Relaxed structures from a DFT study of a Si dangling bond (backed by three Si, a centre of the Pb family) near the interface of Si2N2O on Si(001)

They can include metastable forms and reference structures, such as a clean host or a free molecule. Learned potentials proposed many of the starting structures, and made any amorphous part.

A reaction's end (H10N50O26Si161), relaxed in HSE06:
247
Lattice="11.5491 0 0 0 11.5491 0 -0.0578 0.2343 28.0609" pbc="T T T"
O 7.355 7.459 0.094
N 11.337 0.215 0.165
N 3.518 3.316 0.364
Si 9.518 3.899 0.722
Si 6.556 11.486 0.679
Si 1.392 0.319 0.89
Si 5.113 3.682 0.936
Si 5.894 7.618 0.856
Si 1.375 7.749 0.902
Si 9.716 0.09 0.982
Si 10.489 7.793 1.004
Si 2.094 4.007 1.139
Si 1.906 9.793 2.033
Si 5.832 1.799 2.12
Si 9.637 5.855 2.086
Si 5.974 9.635 2.09
Si 9.545 2.052 2.249
Si 5.594 5.701 2.187
Si 9.77 9.667 2.251
Si 1.686 2.072 2.409
Si 1.935 5.967 2.361
Si 7.655 5.803 3.444
Si 3.909 9.748 3.369
Si 3.82 1.905 3.483
Si 7.645 1.982 3.594
Si 11.488 5.763 3.596
Si 7.797 9.607 3.564
Si 0.106 9.736 3.612
Si 11.376 2.033 3.741
Si 3.837 5.919 3.689
Si 3.847 3.87 4.863
Si 7.687 3.93 4.896
Si 7.696 7.694 4.906
Si -0.003 7.754 4.91
Si 3.878 7.89 4.908
Si 3.841 11.582 4.879
Si 7.714 11.57 4.904
Si 11.526 0.065 5.006
Si 11.492 3.937 5.048
Si 5.772 0.052 6.246
Si 5.756 3.928 6.244
Si 1.939 0.062 6.287
Si 1.944 3.885 6.266
Si 9.557 3.929 6.335
Si 9.618 7.74 6.29
Si 1.936 7.776 6.262
Si 5.782 7.793 6.29
Si 9.593 11.585 6.328
Si 1.937 1.987 7.644
Si 5.776 1.999 7.601
Si 1.954 5.819 7.602
Si 5.749 5.834 7.628
Si 1.91 9.69 7.643
Si 9.595 1.986 7.659
Si 9.601 5.833 7.685
Si 5.778 9.715 7.651
Si 9.591 9.666 7.676
Si -0.004 1.992 8.988
Si 3.862 2.013 8.984
Si 7.671 1.998 9.006
Si 0.027 5.793 8.974
Si 3.837 5.812 9.003
Si 7.663 5.827 9.02
Si -0.005 9.682 9.01
Si 3.842 9.707 8.999
Si 7.672 9.712 9.044
Si 3.852 0.111 10.349
Si 0.022 7.716 10.312
Si 3.839 7.753 10.314
Si 7.675 0.108 10.397
Si 0.011 3.891 10.388
Si 3.832 3.897 10.401
Si 7.676 3.895 10.403
Si 7.659 7.758 10.35
Si -0.001 11.633 10.353
Si 9.631 7.722 11.625
Si 1.932 0.15 11.708
Si 5.729 7.728 11.691
Si 1.937 7.755 11.681
Si 9.631 11.644 11.716
Si 5.739 0.114 11.756
Si 1.913 3.891 11.802
Si 5.745 3.878 11.778
Si 9.628 3.888 11.751
Si 9.645 9.647 12.94
Si 1.922 9.733 12.948
Si 9.591 5.855 13.046
Si 5.718 9.67 12.983
Si 5.75 5.821 13.091
Si 1.943 5.868 13.097
Si 1.913 1.983 13.24
Si 5.726 1.997 13.227
Si 9.673 1.973 13.159
Si 7.693 9.53 14.203
Si 3.792 9.691 14.331
Si 0.017 9.807 14.278
Si 7.675 5.792 14.434
Si -0.031 5.993 14.367
Si 7.734 1.926 14.488
Si 3.865 5.799 14.5
Si -0.006 2.027 14.661
Si 3.807 1.976 14.695
Si 7.681 11.366 15.577
Si 7.644 7.744 15.738
Si 3.795 7.802 15.715
Si -0.015 7.982 15.674
Si 7.811 3.887 15.826
Si 0.032 4.175 15.802
Si 3.818 11.433 15.904
Si 11.462 11.491 15.923
Si 3.823 3.995 16.075
Si 5.874 10.673 16.881
Si 5.683 8.155 17.043
Si 9.59 8.174 16.965
Si 1.869 7.864 17.073
Si 9.394 11.123 17.144
Si 5.925 3.66 17.208
Si 9.718 4.466 17.169
Si 1.808 4.639 17.315
Si 1.845 11.1 17.253
O 9.307 0.994 18.016
N 1.722 6.298 18.019
N 1.919 9.447 17.979
N 9.142 9.615 18.035
H 9.955 3.345 18.118
N 6.116 2.181 18.251
O 5.331 7.239 18.407
O 1.494 3.496 18.478
N 1.95 0.653 18.607
N 6.33 4.671 18.624
Si 9.731 6.524 18.577
Si 6.179 0.481 18.712
N 8.214 7.241 19.042
Si 1.734 2.204 19.411
Si 5.509 5.961 19.406
Si 8.323 8.904 19.448
Si 8.866 1.432 19.494
Si 6.638 3.239 19.503
N 11.096 7.175 19.578
N 4.88 11.223 19.593
Si 3.339 0.35 19.703
Si 1.144 6.595 19.658
Si 1.695 9.472 19.685
H 9.103 4.377 19.844
N 7.503 0.488 19.89
H 7.814 6.799 19.863
O 6.84 9.427 19.935
N 3.373 2.055 19.965
N 8.252 3.003 20.002
N 4.11 5.124 19.981
O 9.523 5.274 20.02
O 0.142 9.739 20.084
N 2.145 7.922 20.333
O 10.125 1.154 20.467
H 10.262 5.149 20.624
N 2.583 10.628 20.613
Si 4.12 3.418 20.651
Si 10.889 8.465 20.7
Si 5.521 10.016 20.741
O 5.71 3.108 20.839
N 1.323 5.328 20.77
O 6.267 6.452 20.818
N 0.793 2.502 20.928
N 9.261 8.822 20.913
Si 2.994 5.48 21.22
N 4.754 8.586 21.425
Si 7.495 0.303 21.602
Si 10.857 2.037 21.614
Si 8.396 3.196 21.758
O 10.014 3.444 21.839
Si 1.35 3.903 21.78
Si 3.105 8.133 21.797
N 3.057 3.888 21.861
N 6.023 11.125 21.996
Si 5.923 7.436 22.092
H 7.66 4.375 22.187
O -0.023 8.19 22.178
Si 2.446 10.775 22.284
N 8.717 10.954 22.347
N 8.021 1.718 22.53
N 3.08 6.58 22.498
Si 8.705 9.27 22.465
N 7.198 8.441 22.726
O 1.097 11.431 22.828
O 3.621 11.722 22.768
N 2.605 9.25 22.981
Si 5.146 0.319 23.236
N 10.759 1.387 23.225
Si 9.147 0.675 23.424
N 5.173 2.031 23.391
N 0.807 4.254 23.425
H 6.05 2.525 23.462
N 5.396 6.378 23.46
H 6.837 8.749 23.628
Si 11.106 8.06 23.735
Si 0.829 1.071 23.896
O 7.956 6.03 23.864
N 10.537 6.484 23.937
N 9.742 9.11 23.911
N 2.199 2.13 23.959
Si 3.787 5.967 23.976
Si 3.872 2.598 24.304
N 3.498 4.311 24.43
Si 11.325 5.09 24.423
Si 6.537 5.96 24.613
Si 2.197 9.339 24.634
Si 1.893 3.685 24.671
Si 9.216 5.926 24.826
N 0.887 8.192 24.833
N 5.435 11.353 24.828
H 1.759 10.669 24.932
N 8.536 11.548 24.919
N 9.887 4.342 25.021
H 5.235 10.411 25.134
O 6.556 4.471 25.249
Si 9.223 10.017 25.283
N 3.22 6.787 25.392
O 0.582 0.698 25.455
O 3.45 9.294 25.736
O 6.452 7.117 25.759
N 0.704 5.503 25.856
Si 1.527 6.967 25.861
N 4.136 2.07 25.969
Si 5.433 0.976 26.075
N 6.881 1.95 26.143
O 8.103 9.174 26.117
O 8.921 6.668 26.239
N 9.807 1.726 26.321
N 1.649 3.227 26.336
O 10.432 10.476 26.277
Si 8.271 0.971 26.376
Si 9.778 3.421 26.45
Si 10.988 0.463 26.542
Si 6.894 3.613 26.61
Si 7.712 7.692 26.603
Si 3.553 7.939 26.642
Si 2.953 2.422 27.149
Si 0.815 4.404 27.256
N 8.391 3.869 27.37
N 1.994 7.652 27.382
O 5.461 11.67 27.468
O 5.808 4.21 27.603
N 10.805 3.975 27.694
O 4.717 8.008 27.724
H 10.023 8.158 27.654
O 2.416 1.004 27.791
N 8.154 0.284 28.009

A reaction's end (H10N50O26Si161), relaxed in HSE06:
247
Lattice="11.5491 0 0 0 11.5491 0 -0.0578 0.2343 28.0609" pbc="T T T"
O 7.348 7.48 0.1
N 11.338 0.213 0.164
N 3.518 3.314 0.364
Si 9.517 3.899 0.726
Si 6.554 11.488 0.676
Si 1.391 0.32 0.89
Si 5.111 3.683 0.937
Si 5.886 7.627 0.862
Si 1.373 7.752 0.903
Si 9.715 0.09 0.979
Si 10.488 7.797 1.007
Si 2.094 4.006 1.14
Si 1.905 9.795 2.036
Si 5.832 1.801 2.122
Si 9.636 5.858 2.088
Si 5.97 9.642 2.095
Si 5.593 5.705 2.188
Si 9.545 2.051 2.252
Si 9.769 9.671 2.255
Si 1.686 2.072 2.41
Si 1.935 5.969 2.361
Si 7.654 5.809 3.446
Si 3.907 9.754 3.375
Si 3.82 1.908 3.486
Si 7.645 1.985 3.596
Si 11.489 5.768 3.598
Si 7.795 9.613 3.567
Si 0.106 9.741 3.616
Si 11.377 2.035 3.744
Si 3.836 5.924 3.691
Si 3.847 3.875 4.865
Si 7.687 3.935 4.897
Si 7.696 7.699 4.91
Si -0.002 7.759 4.914
Si 3.878 7.895 4.912
Si 3.841 11.587 4.886
Si 7.713 11.575 4.91
Si 11.528 0.069 5.012
Si 11.492 3.942 5.048
Si 5.757 3.935 6.245
Si 1.941 0.068 6.296
Si 5.772 0.058 6.253
Si 1.944 3.891 6.267
Si 9.557 3.935 6.335
Si 9.618 7.746 6.293
Si 1.937 7.784 6.269
Si 5.782 7.8 6.295
Si 9.594 11.591 6.332
Si 1.938 1.996 7.648
Si 5.777 2.008 7.604
Si 1.955 5.825 7.606
Si 5.75 5.84 7.632
Si 9.597 1.993 7.661
Si 9.602 5.839 7.687
Si 1.914 9.695 7.654
Si 5.779 9.721 7.659
Si 9.593 9.672 7.681
Si -0.004 2.001 8.991
Si 3.864 2.026 8.987
Si 7.673 2.007 9.008
Si 0.028 5.8 8.977
Si 3.838 5.818 9.007
Si 7.665 5.834 9.023
Si -0.004 9.69 9.017
Si 3.847 9.714 9.015
Si 7.675 9.72 9.049
Si 0.023 7.721 10.317
Si 3.844 7.754 10.326
Si 0 0.095 10.357
Si 3.856 0.129 10.354
Si 7.677 0.119 10.4
Si 0.013 3.9 10.393
Si 3.835 3.908 10.411
Si 7.679 3.903 10.408
Si 7.663 7.765 10.354
Si 9.633 7.728 11.632
Si 9.631 0.108 11.719
Si 1.934 0.169 11.71
Si 5.74 7.726 11.701
Si 1.936 7.763 11.687
Si 5.743 0.135 11.761
Si 1.912 3.902 11.809
Si 5.752 3.886 11.786
Si 9.631 3.895 11.758
Si 1.926 9.75 12.941
Si 9.644 9.658 12.939
Si 5.705 9.683 12.969
Si 5.777 5.82 13.111
Si 1.945 5.878 13.108
Si 9.596 5.86 13.057
Si 5.739 2.015 13.245
Si 9.674 1.984 13.17
Si 1.913 1.997 13.25
Si 7.676 9.548 14.18
Si 3.79 9.704 14.331
Si 0.022 9.841 14.266
Si 11.516 6.003 14.384
Si 7.749 1.952 14.518
Si 3.879 5.809 14.497
Si 7.705 5.774 14.476
Si -0.009 2.037 14.675
Si 3.811 1.988 14.7
Si 7.664 11.372 15.566
Si 3.792 7.81 15.711
Si 7.607 7.765 15.712
Si 0 8.017 15.654
Si 0.061 4.186 15.827
Si 7.866 3.885 15.92
Si 3.812 11.442 15.906
Si 11.453 11.502 15.937
Si 3.849 4.011 16.066
Si 9.561 8.289 16.865
Si 5.864 10.689 16.887
Si 1.87 7.871 17.076
Si 5.667 8.173 17.053
Si 9.364 11.144 17.141
Si 5.93 3.662 17.226
Si 9.827 4.473 17.309
Si 1.855 4.647 17.319
Si 1.842 11.105 17.259
O 9.248 1.009 17.989
N 1.715 6.306 18.014
N 1.92 9.447 17.979
N 9.109 9.629 18.029
N 6.093 2.188 18.27
Si 9.789 6.654 18.395
O 5.335 7.246 18.41
O 1.619 3.508 18.482
N 1.952 0.654 18.608
O 10.309 3.496 18.562
N 6.318 4.679 18.632
Si 6.17 0.488 18.725
N 8.272 7.2 19.029
H 9.762 3.697 19.339
Si 1.744 2.205 19.418
Si 5.504 5.966 19.416
Si 8.856 1.447 19.484
Si 6.625 3.251 19.522
Si 8.314 8.88 19.45
N 11.045 7.081 19.588
N 4.871 11.206 19.594
Si 3.33 0.336 19.712
Si 1.127 6.559 19.66
Si 1.68 9.451 19.684
H 7.915 6.699 19.834
N 7.502 0.475 19.883
O 6.827 9.394 19.921
N 3.376 2.032 19.993
N 8.219 2.999 20.013
N 4.109 5.127 19.994
O 0.111 9.668 20.046
N 2.123 7.902 20.331
O 10.113 1.138 20.453
N 2.554 10.614 20.61
Si 4.109 3.408 20.665
Si 10.862 8.409 20.699
Si 5.521 10.007 20.741
N 1.331 5.319 20.775
O 6.281 6.466 20.814
N 0.8 2.49 20.925
O 5.698 3.118 20.857
N 9.245 8.81 20.91
Si 2.992 5.473 21.231
H 9.585 5.851 21.27
N 4.743 8.581 21.425
Si 7.499 0.312 21.596
Si 10.849 2.037 21.588
H 8.958 6.036 21.62
Si 8.409 3.217 21.735
O 10.025 3.45 21.79
Si 1.331 3.9 21.777
Si 3.092 8.124 21.796
N 3.044 3.881 21.869
N 6.028 11.12 21.99
Si 5.918 7.437 22.094
H 7.646 4.357 22.214
O -0.042 8.148 22.171
Si 2.435 10.767 22.282
N 8.716 10.955 22.343
N 8.03 1.727 22.517
N 3.075 6.576 22.506
Si 8.7 9.275 22.464
N 7.192 8.444 22.727
O 1.091 11.425 22.83
O 3.621 11.704 22.756
N 2.591 9.241 22.977
Si 5.144 0.311 23.229
N 10.758 1.395 23.21
Si 9.146 0.685 23.413
N 5.169 2.022 23.389
H 6.045 2.523 23.427
N 0.799 4.252 23.43
N 5.395 6.377 23.463
H 6.834 8.751 23.631
Si 11.102 8.054 23.739
Si 0.821 1.075 23.886
O 7.957 6.045 23.887
N 9.745 9.114 23.903
N 2.198 2.124 23.958
Si 3.784 5.965 23.981
N 10.534 6.488 23.977
Si 3.87 2.594 24.3
N 3.497 4.307 24.432
Si 11.319 5.085 24.432
Si 6.532 5.964 24.622
Si 2.195 9.337 24.633
Si 1.891 3.679 24.669
N 0.886 8.192 24.833
N 5.43 11.349 24.825
Si 9.213 5.925 24.853
H 1.762 10.67 24.931
N 8.539 11.552 24.913
N 9.881 4.339 25.032
H 5.228 10.409 25.134
O 6.556 4.474 25.256
Si 9.223 10.019 25.276
O 0.574 0.697 25.446
N 3.218 6.782 25.398
O 3.451 9.291 25.733
O 6.44 7.121 25.77
N 0.702 5.501 25.864
Si 1.523 6.966 25.864
N 4.135 2.068 25.967
Si 5.432 0.974 26.069
N 6.88 1.949 26.143
O 8.103 9.172 26.106
N 9.806 1.724 26.326
N 1.647 3.223 26.336
O 8.907 6.66 26.268
O 10.429 10.473 26.277
Si 8.27 0.969 26.372
Si 10.987 0.46 26.539
Si 9.776 3.416 26.458
Si 6.894 3.612 26.612
Si 7.703 7.698 26.609
Si 3.55 7.939 26.644
Si 2.953 2.42 27.146
Si 0.815 4.4 27.257
N 8.389 3.863 27.379
N 1.99 7.657 27.383
O 5.461 11.669 27.465
O 5.809 4.21 27.607
N 10.805 3.971 27.701
O 4.708 8.014 27.732
H 10.02 8.167 27.659
O 2.416 1.003 27.792
N 8.153 0.282 28.008
